Relaxed surfaces of Sc6IrO12 (R-3)

Miller indices refer to the conventional cell with roughly a = 9.3 Å, c = 8.8 Å. A slab's termination, or an adsorbate's site, needn't be the most stable one. Unless it was free, the lattice is the bulk crystal's, which may come from another functional.

A (0001) slab (8 Ir, 96 O and 48 Sc atoms), relaxed in r2SCAN:
152
Lattice="9.2368 0 0 0 15.9986 0 0 0 25.687" pbc="T T F"
O 1.126 4.083 7.538
O 7.593 4.981 7.537
O 0.518 6.931 7.537
O 5.744 12.083 7.538
O 2.974 12.981 7.537
O 5.136 14.93 7.537
O 1.811 0.251 7.94
O 8.113 1.442 7.939
O 3.931 6.304 7.94
O 6.429 8.251 7.94
O 3.494 9.441 7.939
O 8.549 14.303 7.94
Sc 0.782 1.999 8.369
Ir 0 5.332 8.388
Sc 5.96 6.321 8.369
Sc 2.495 7.676 8.37
Sc 5.4 9.998 8.369
Ir 4.618 13.331 8.388
Sc 1.341 14.32 8.369
Sc 7.114 15.675 8.37
Sc 3.706 0.553 8.757
Sc 6.905 2.932 8.757
Sc 3.244 4.513 8.757
Sc 8.324 8.552 8.757
Sc 2.286 10.931 8.757
Sc 7.863 12.512 8.757
O 5.678 1.153 8.966
O 2.779 2.505 8.966
O 5.399 4.339 8.966
O 1.059 9.152 8.966
O 7.397 10.504 8.966
O 0.78 12.339 8.966
O 8.725 3.719 9.503
O 1.653 5.697 9.503
O 8.095 6.581 9.503
O 4.107 11.719 9.503
O 6.271 13.696 9.503
O 3.476 14.581 9.503
O 0.678 1.488 10.413
O 5.568 6.668 10.413
O 2.99 7.842 10.413
O 5.296 9.487 10.413
O 0.949 14.667 10.413
O 7.609 15.841 10.413
O 3.775 0.897 10.822
O 6.572 2.82 10.822
O 3.508 4.281 10.821
O 8.393 8.896 10.822
O 1.954 10.819 10.822
O 8.126 12.281 10.821
Sc 5.852 0.932 11.103
Sc 2.5 2.465 11.103
Sc 5.503 4.601 11.102
Sc 1.234 8.931 11.103
Sc 7.118 10.464 11.103
Sc 0.885 12.601 11.102
Ir 0 -0.001 11.466
Ir 4.619 7.999 11.466
Sc 8.459 3.326 11.607
Sc 2.127 5.663 11.607
Sc 7.887 7.01 11.607
Sc 3.841 11.325 11.607
Sc 6.746 13.662 11.607
Sc 3.269 15.009 11.607
O 1.155 3.838 11.917
O 7.364 5.08 11.917
O 0.717 7.08 11.918
O 5.773 11.837 11.917
O 2.746 13.079 11.917
O 5.335 15.08 11.918
O 1.595 0.146 12.493
O 8.312 1.307 12.493
O 3.949 6.544 12.493
O 6.213 8.146 12.493
O 3.694 9.306 12.493
O 8.567 14.544 12.493
O 5.543 1.359 13.194
O 3.024 2.52 13.194
O 5.288 4.121 13.194
O 0.924 9.359 13.194
O 7.642 10.519 13.194
O 0.67 12.121 13.194
O 8.52 3.585 13.769
O 1.872 5.586 13.77
O 8.082 6.828 13.77
O 3.901 11.585 13.769
O 6.491 13.585 13.77
O 3.464 14.827 13.77
Sc 1.35 3.656 14.08
Sc 7.11 5.003 14.08
Sc 0.778 7.34 14.08
Sc 5.968 11.655 14.08
Sc 2.491 13.002 14.08
Sc 5.396 15.339 14.08
Ir 4.618 2.667 14.221
Ir 0 10.666 14.221
Sc 2.119 0.202 14.584
Sc 8.003 1.735 14.584
Sc 3.734 6.065 14.585
Sc 6.737 8.201 14.584
Sc 3.385 9.734 14.584
Sc 8.352 14.064 14.585
O 0.844 1.77 14.865
O 5.729 6.384 14.866
O 2.665 7.846 14.865
O 5.462 9.769 14.865
O 1.111 14.384 14.866
O 7.283 15.845 14.865
O 3.941 1.179 15.274
O 6.246 2.824 15.274
O 3.669 3.998 15.274
O 8.559 9.178 15.274
O 1.628 10.823 15.274
O 8.287 11.997 15.274
O 1.142 4.084 16.184
O 7.584 4.969 16.184
O 0.511 6.947 16.184
O 5.761 12.084 16.184
O 2.966 12.968 16.184
O 5.13 14.946 16.184
O 1.839 0.162 16.721
O 8.178 1.513 16.721
O 3.838 6.326 16.721
O 6.458 8.161 16.721
O 3.559 9.513 16.721
O 8.456 14.326 16.721
Sc 0.913 2.114 16.93
Sc 5.993 6.153 16.93
Sc 2.332 7.734 16.93
Sc 5.531 10.113 16.93
Sc 1.374 14.152 16.93
Sc 6.951 15.733 16.93
Sc 3.837 0.667 17.318
Sc 6.742 2.99 17.317
Sc 3.277 4.345 17.318
Ir 0 5.334 17.299
Sc 8.455 8.667 17.318
Sc 2.123 10.989 17.317
Sc 7.896 12.344 17.318
Ir 4.618 13.333 17.299
O 5.742 1.224 17.748
O 2.808 2.415 17.747
O 5.306 4.362 17.747
O 1.124 9.224 17.748
O 7.426 10.414 17.747
O 0.687 12.361 17.747
O 8.111 6.582 18.149
O 3.492 14.582 18.149
O 8.719 3.735 18.15
O 1.644 5.684 18.15
O 4.101 11.734 18.15
O 6.262 13.684 18.15
